Relaxed structures from a DFT study of Hacac adsorbed on Mo(111)

They can include metastable forms and reference structures, such as a clean host or a free molecule. Learned potentials proposed many of the starting structures, and made any amorphous part.

A slab (C5H8Mo84O2), relaxed in rev-vdW-DF2 with the first 42 atoms held:
99
Lattice="11.7814 0 0 -5.8907 10.203 0 0 0 27.5" pbc="T T F"
Mo 9.257 0.486 6
Mo 1.683 1.943 6
Mo 5.891 3.401 6
Mo -1.683 4.859 6
Mo 2.525 6.316 6
Mo 6.732 7.774 6
Mo -0.841 9.231 6
Mo 6.732 0.972 6.909
Mo -0.841 2.429 6.909
Mo 3.366 3.887 6.909
Mo 7.574 5.344 6.909
Mo 0 6.802 6.909
Mo 4.208 8.26 6.909
Mo -3.366 9.717 6.909
Mo 0 0 7.818
Mo 4.208 1.458 7.818
Mo 8.415 2.915 7.818
Mo 0.842 4.373 7.818
Mo 5.049 5.83 7.818
Mo -2.525 7.288 7.818
Mo 1.683 8.745 7.818
Mo 9.257 0.486 8.727
Mo 1.683 1.943 8.727
Mo 5.891 3.401 8.727
Mo -1.683 4.859 8.727
Mo 2.525 6.316 8.727
Mo 6.732 7.774 8.727
Mo -0.841 9.231 8.727
Mo 6.732 0.972 9.636
Mo -0.841 2.429 9.636
Mo 3.366 3.887 9.636
Mo 7.574 5.344 9.636
Mo 0 6.802 9.636
Mo 4.208 8.26 9.636
Mo -3.366 9.717 9.636
Mo 0 0 10.545
Mo 4.208 1.458 10.545
Mo 8.415 2.915 10.545
Mo 0.842 4.373 10.545
Mo 5.049 5.83 10.545
Mo -2.525 7.288 10.545
Mo 1.683 8.745 10.545
Mo 9.254 0.489 11.471
Mo 1.685 1.944 11.453
Mo 5.888 3.401 11.47
Mo -1.692 4.853 11.461
Mo 2.537 6.324 11.464
Mo 6.732 7.769 11.467
Mo -0.839 9.227 11.47
Mo 6.731 0.969 12.41
Mo -0.851 2.426 12.366
Mo 3.371 3.889 12.372
Mo 7.565 5.332 12.396
Mo 0 6.789 12.4
Mo 4.212 8.259 12.406
Mo -3.362 9.709 12.376
Mo 0.839 4.381 13.235
Mo 11.772 0.007 13.268
Mo 4.205 1.466 13.281
Mo 8.417 2.899 13.308
Mo 5.033 5.819 13.308
Mo -2.526 7.281 13.291
Mo 1.682 8.742 13.308
Mo 1.678 1.939 14.148
Mo -1.681 4.854 14.244
Mo 2.5 6.293 14.246
Mo 9.293 0.468 14.274
Mo 5.864 3.373 14.28
Mo 6.701 7.782 14.27
Mo -0.831 9.242 14.279
Mo 6.724 0.97 15.045
Mo -0.817 2.463 15.039
Mo 7.56 5.329 15.019
Mo 0.002 6.75 15.035
Mo 4.217 8.267 15.048
Mo -3.382 9.71 14.986
Mo 3.31 3.885 15.071
Mo -2.532 7.269 15.727
Mo 1.671 8.727 15.742
Mo 0.079 0.071 15.837
Mo 4.134 1.421 15.796
Mo 8.362 2.926 15.763
Mo 5.063 5.862 15.759
Mo 0.844 4.279 15.866
O 0.388 1.25 17.451
O 2.915 2.046 17.538
C 0.003 2.61 17.504
C 2.437 3.441 17.502
H 2.07 1.49 17.553
H 9.685 2.106 17.786
C 1.033 3.568 17.89
H 4.436 4.201 17.922
C -1.327 2.774 18.226
H -1.675 3.817 18.189
C 3.403 4.293 18.307
H 3.102 5.35 18.259
H 0.764 4.37 18.591
H -1.23 2.463 19.283
H 3.421 3.97 19.365

A slab (C5H8Mo84O2), relaxed in rev-vdW-DF2 with the first 42 atoms held:
99
Lattice="11.7814 0 0 -5.8907 10.203 0 0 0 27.5" pbc="T T F"
Mo 9.257 0.486 6
Mo 1.683 1.943 6
Mo 5.891 3.401 6
Mo -1.683 4.859 6
Mo 2.525 6.316 6
Mo 6.732 7.774 6
Mo -0.841 9.231 6
Mo 6.732 0.972 6.909
Mo -0.841 2.429 6.909
Mo 3.366 3.887 6.909
Mo 7.574 5.344 6.909
Mo 0 6.802 6.909
Mo 4.208 8.26 6.909
Mo -3.366 9.717 6.909
Mo 0 0 7.818
Mo 4.208 1.458 7.818
Mo 8.415 2.915 7.818
Mo 0.842 4.373 7.818
Mo 5.049 5.83 7.818
Mo -2.525 7.288 7.818
Mo 1.683 8.745 7.818
Mo 9.257 0.486 8.727
Mo 1.683 1.943 8.727
Mo 5.891 3.401 8.727
Mo -1.683 4.859 8.727
Mo 2.525 6.316 8.727
Mo 6.732 7.774 8.727
Mo -0.841 9.231 8.727
Mo 6.732 0.972 9.636
Mo -0.841 2.429 9.636
Mo 3.366 3.887 9.636
Mo 7.574 5.344 9.636
Mo 0 6.802 9.636
Mo 4.208 8.26 9.636
Mo -3.366 9.717 9.636
Mo 0 0 10.545
Mo 4.208 1.458 10.545
Mo 8.415 2.915 10.545
Mo 0.842 4.373 10.545
Mo 5.049 5.83 10.545
Mo -2.525 7.288 10.545
Mo 1.683 8.745 10.545
Mo 9.248 0.48 11.461
Mo 1.695 1.951 11.464
Mo 5.891 3.397 11.467
Mo -1.681 4.855 11.47
Mo 2.521 6.319 11.471
Mo 6.734 7.775 11.453
Mo -0.845 9.232 11.47
Mo 6.723 0.96 12.396
Mo -0.841 2.417 12.399
Mo 3.371 3.886 12.406
Mo 7.577 5.336 12.377
Mo -0.001 6.799 12.41
Mo 4.198 8.256 12.366
Mo -3.362 9.719 12.372
Mo -0.002 0.008 13.235
Mo 4.192 1.447 13.308
Mo 8.415 2.908 13.291
Mo 0.841 4.369 13.308
Mo 5.04 5.838 13.267
Mo -2.527 7.296 13.281
Mo 1.685 8.73 13.308
Mo 6.727 7.77 14.148
Mo 9.259 0.482 14.244
Mo 1.659 1.921 14.247
Mo 5.859 3.41 14.27
Mo -1.672 4.869 14.28
Mo 2.562 6.299 14.274
Mo -0.868 9.203 14.28
Mo 6.718 0.957 15.019
Mo -0.839 2.377 15.035
Mo 3.375 3.894 15.048
Mo 7.557 5.338 14.986
Mo -0.008 6.8 15.045
Mo 4.232 8.294 15.04
Mo -3.423 9.716 15.071
Mo 8.408 2.897 15.727
Mo 0.829 4.355 15.742
Mo 4.222 1.489 15.758
Mo 5.128 5.901 15.837
Mo -2.597 7.251 15.795
Mo 1.63 8.756 15.764
Mo 5.893 10.111 15.866
O 5.436 7.081 17.45
O -3.817 7.877 17.537
C 5.052 8.441 17.502
C -4.294 9.273 17.5
H 7.119 7.322 17.553
H 2.952 7.942 17.782
C 6.083 9.4 17.888
H -2.295 10.029 17.924
C 3.724 8.607 18.225
H 3.378 9.651 18.192
H 2.262 0.978 18.256
C -3.329 10.124 18.306
H 5.813 10.2 18.592
H 3.82 8.291 19.281
H -3.314 9.804 19.364

A slab (C5H8Mo84O2), relaxed in rev-vdW-DF2 with the first 42 atoms held:
99
Lattice="11.7814 0 0 -5.8907 10.203 0 0 0 27.5" pbc="T T F"
Mo 9.257 0.486 6
Mo 1.683 1.943 6
Mo 5.891 3.401 6
Mo -1.683 4.859 6
Mo 2.525 6.316 6
Mo 6.732 7.774 6
Mo -0.841 9.231 6
Mo 6.732 0.972 6.909
Mo -0.841 2.429 6.909
Mo 3.366 3.887 6.909
Mo 7.574 5.344 6.909
Mo 0 6.802 6.909
Mo 4.208 8.26 6.909
Mo -3.366 9.717 6.909
Mo 0 0 7.818
Mo 4.208 1.458 7.818
Mo 8.415 2.915 7.818
Mo 0.842 4.373 7.818
Mo 5.049 5.83 7.818
Mo -2.525 7.288 7.818
Mo 1.683 8.745 7.818
Mo 9.257 0.486 8.727
Mo 1.683 1.943 8.727
Mo 5.891 3.401 8.727
Mo -1.683 4.859 8.727
Mo 2.525 6.316 8.727
Mo 6.732 7.774 8.727
Mo -0.841 9.231 8.727
Mo 6.732 0.972 9.636
Mo -0.841 2.429 9.636
Mo 3.366 3.887 9.636
Mo 7.574 5.344 9.636
Mo 0 6.802 9.636
Mo 4.208 8.26 9.636
Mo -3.366 9.717 9.636
Mo 0 0 10.545
Mo 4.208 1.458 10.545
Mo 8.415 2.915 10.545
Mo 0.842 4.373 10.545
Mo 5.049 5.83 10.545
Mo -2.525 7.288 10.545
Mo 1.683 8.745 10.545
Mo 9.259 0.484 11.462
Mo 1.681 1.943 11.472
Mo 5.887 3.404 11.473
Mo -1.688 4.854 11.453
Mo 2.53 6.313 11.472
Mo 6.723 7.767 11.465
Mo -0.838 9.24 11.459
Mo 6.732 0.97 12.397
Mo -0.846 2.424 12.385
Mo 3.363 3.888 12.414
Mo 7.566 5.335 12.374
Mo -0.005 6.798 12.374
Mo 4.213 8.243 12.395
Mo -3.369 9.713 12.395
Mo -2.544 7.283 13.234
Mo 0.002 0.003 13.3
Mo 4.19 1.463 13.306
Mo 8.397 2.921 13.274
Mo 0.829 4.372 13.286
Mo 5.081 5.81 13.329
Mo 1.681 8.739 13.285
Mo 9.237 0.466 14.25
Mo -1.71 4.88 14.169
Mo 6.769 7.763 14.244
Mo -0.874 9.229 14.238
Mo 1.677 1.978 14.279
Mo 5.91 3.391 14.274
Mo 2.526 6.285 14.279
Mo 6.714 0.954 15.018
Mo -0.853 2.425 15.018
Mo -0.03 6.821 14.983
Mo 4.214 8.247 15.015
Mo -3.369 9.697 15.031
Mo 3.345 3.891 15.06
Mo 7.647 5.347 15.166
Mo 4.192 1.446 15.748
Mo 1.678 8.73 15.73
Mo 5.88 10.179 15.74
Mo 8.511 2.86 15.788
Mo 0.694 4.419 15.809
Mo 4.983 5.834 15.779
Mo -2.472 7.297 15.884
C -2.067 3.675 17.535
C 8.445 4.397 17.503
O -0.854 4.477 17.514
C 8.237 5.854 17.474
H -1.167 5.419 17.662
O -2.405 6.627 17.752
H 6.765 7.386 17.942
H 7.629 3.865 18.023
H 6.13 5.705 18.023
C 7.013 6.353 18.221
H -0.991 2.027 18.411
H 9.025 1.85 18.493
C 9.851 2.577 18.571
H 7.19 6.31 19.312
H 9.847 2.993 19.596

A slab (C5H8Mo84O2), relaxed in rev-vdW-DF2 with the first 42 atoms held:
99
Lattice="11.7814 0 0 -5.8907 10.203 0 0 0 27.5" pbc="T T F"
Mo 9.257 0.486 6
Mo 1.683 1.943 6
Mo 5.891 3.401 6
Mo -1.683 4.859 6
Mo 2.525 6.316 6
Mo 6.732 7.774 6
Mo -0.841 9.231 6
Mo 6.732 0.972 6.909
Mo -0.841 2.429 6.909
Mo 3.366 3.887 6.909
Mo 7.574 5.344 6.909
Mo 0 6.802 6.909
Mo 4.208 8.26 6.909
Mo -3.366 9.717 6.909
Mo 0 0 7.818
Mo 4.208 1.458 7.818
Mo 8.415 2.915 7.818
Mo 0.842 4.373 7.818
Mo 5.049 5.83 7.818
Mo -2.525 7.288 7.818
Mo 1.683 8.745 7.818
Mo 9.257 0.486 8.727
Mo 1.683 1.943 8.727
Mo 5.891 3.401 8.727
Mo -1.683 4.859 8.727
Mo 2.525 6.316 8.727
Mo 6.732 7.774 8.727
Mo -0.841 9.231 8.727
Mo 6.732 0.972 9.636
Mo -0.841 2.429 9.636
Mo 3.366 3.887 9.636
Mo 7.574 5.344 9.636
Mo 0 6.802 9.636
Mo 4.208 8.26 9.636
Mo -3.366 9.717 9.636
Mo 0 0 10.545
Mo 4.208 1.458 10.545
Mo 8.415 2.915 10.545
Mo 0.842 4.373 10.545
Mo 5.049 5.83 10.545
Mo -2.525 7.288 10.545
Mo 1.683 8.745 10.545
Mo 9.254 0.486 11.47
Mo 1.674 1.938 11.461
Mo 5.903 3.409 11.464
Mo -1.683 4.854 11.467
Mo 2.527 6.312 11.47
Mo 6.729 7.777 11.471
Mo -0.84 9.232 11.453
Mo 6.737 0.974 12.372
Mo -0.85 2.417 12.396
Mo 3.366 3.874 12.399
Mo 7.578 5.344 12.406
Mo 0.004 6.794 12.377
Mo 4.207 8.256 12.41
Mo -3.376 9.714 12.366
Mo 4.205 1.466 13.234
Mo 8.399 2.904 13.309
Mo 0.841 4.366 13.291
Mo 5.049 5.827 13.308
Mo -2.534 7.296 13.268
Mo 1.68 8.754 13.281
Mo 5.892 10.187 13.308
Mo -0.847 9.227 14.148
Mo 1.685 1.939 14.244
Mo 5.866 3.378 14.247
Mo 9.23 0.457 14.28
Mo -1.714 4.867 14.27
Mo 2.536 6.326 14.279
Mo 6.769 7.756 14.274
Mo -0.856 2.414 15.019
Mo 3.368 3.835 15.035
Mo 7.583 5.352 15.048
Mo -0.016 6.795 14.986
Mo 4.2 8.258 15.045
Mo -3.341 9.752 15.04
Mo 6.675 0.97 15.071
Mo 0.835 4.354 15.727
Mo 5.037 5.812 15.742
Mo 11.729 0.011 15.763
Mo 8.429 2.947 15.759
Mo -2.445 7.359 15.837
Mo 1.61 8.708 15.795
Mo 4.209 1.366 15.866
O -2.135 8.54 17.45
C 5.804 0.53 17.499
O 0.392 9.337 17.536
C -2.52 9.899 17.504
H -0.455 8.781 17.551
H -4.619 9.397 17.788
C 4.401 0.656 17.89
H 7.803 1.291 17.916
H 1.695 0.905 18.191
C -3.848 10.065 18.228
C 6.77 1.382 18.303
H 6.466 2.438 18.254
H 4.129 1.457 18.591
H -3.749 9.754 19.285
H 6.79 1.061 19.36

A slab (C5H8Mo84O2), relaxed in rev-vdW-DF2 with the first 42 atoms held:
99
Lattice="11.7814 0 0 -5.8907 10.203 0 0 0 27.5" pbc="T T F"
Mo 9.257 0.486 6
Mo 1.683 1.943 6
Mo 5.891 3.401 6
Mo -1.683 4.859 6
Mo 2.525 6.316 6
Mo 6.732 7.774 6
Mo -0.841 9.231 6
Mo 6.732 0.972 6.909
Mo -0.841 2.429 6.909
Mo 3.366 3.887 6.909
Mo 7.574 5.344 6.909
Mo 0 6.802 6.909
Mo 4.208 8.26 6.909
Mo -3.366 9.717 6.909
Mo 0 0 7.818
Mo 4.208 1.458 7.818
Mo 8.415 2.915 7.818
Mo 0.842 4.373 7.818
Mo 5.049 5.83 7.818
Mo -2.525 7.288 7.818
Mo 1.683 8.745 7.818
Mo 9.257 0.486 8.727
Mo 1.683 1.943 8.727
Mo 5.891 3.401 8.727
Mo -1.683 4.859 8.727
Mo 2.525 6.316 8.727
Mo 6.732 7.774 8.727
Mo -0.841 9.231 8.727
Mo 6.732 0.972 9.636
Mo -0.841 2.429 9.636
Mo 3.366 3.887 9.636
Mo 7.574 5.344 9.636
Mo 0 6.802 9.636
Mo 4.208 8.26 9.636
Mo -3.366 9.717 9.636
Mo 0 0 10.545
Mo 4.208 1.458 10.545
Mo 8.415 2.915 10.545
Mo 0.842 4.373 10.545
Mo 5.049 5.83 10.545
Mo -2.525 7.288 10.545
Mo 1.683 8.745 10.545
Mo 9.254 0.484 11.463
Mo 1.685 1.947 11.464
Mo 5.888 3.4 11.468
Mo -1.681 4.861 11.465
Mo 2.522 6.316 11.466
Mo 6.732 7.772 11.464
Mo -0.835 9.235 11.471
Mo 6.736 0.97 12.391
Mo -0.852 2.43 12.391
Mo 3.37 3.878 12.396
Mo 7.574 5.331 12.393
Mo 0.003 6.804 12.399
Mo 4.201 8.257 12.393
Mo -3.362 9.715 12.397
Mo 0 0.002 13.284
Mo 4.226 1.458 13.294
Mo 8.394 2.896 13.276
Mo 0.84 4.376 13.289
Mo 5.042 5.832 13.296
Mo -2.532 7.282 13.289
Mo 1.676 8.764 13.307
Mo 9.243 0.504 14.233
Mo 1.686 1.95 14.25
Mo 5.909 3.392 14.26
Mo -1.696 4.851 14.269
Mo 2.509 6.329 14.276
Mo 6.717 7.771 14.264
Mo -0.847 9.245 14.26
Mo -0.859 2.43 15.007
Mo 3.375 3.873 15.014
Mo 7.563 5.318 15.02
Mo -0.008 6.818 15.036
Mo 4.195 8.272 15.017
Mo -3.372 9.711 15.009
Mo 6.724 0.956 15.167
Mo 0.013 0.004 15.727
Mo 0.834 4.369 15.731
Mo 5.019 5.844 15.737
Mo -2.55 7.264 15.727
Mo 4.213 1.458 15.823
Mo 1.706 8.707 15.791
Mo 8.476 2.975 15.855
H -1.178 9.519 17.13
C 5.724 1.038 17.442
O 4.572 0.161 17.649
C 7.005 0.268 17.553
O 8.416 2.168 17.72
C 8.221 0.892 17.914
H 10.286 0.348 18.042
H 0.977 9.461 17.99
H 4.513 2.646 18.257
H 6.26 2.977 18.253
C 5.512 2.194 18.405
C 9.338 0.154 18.58
H 3.278 9.274 18.633
H 5.56 1.83 19.448
H 9.463 0.559 19.599
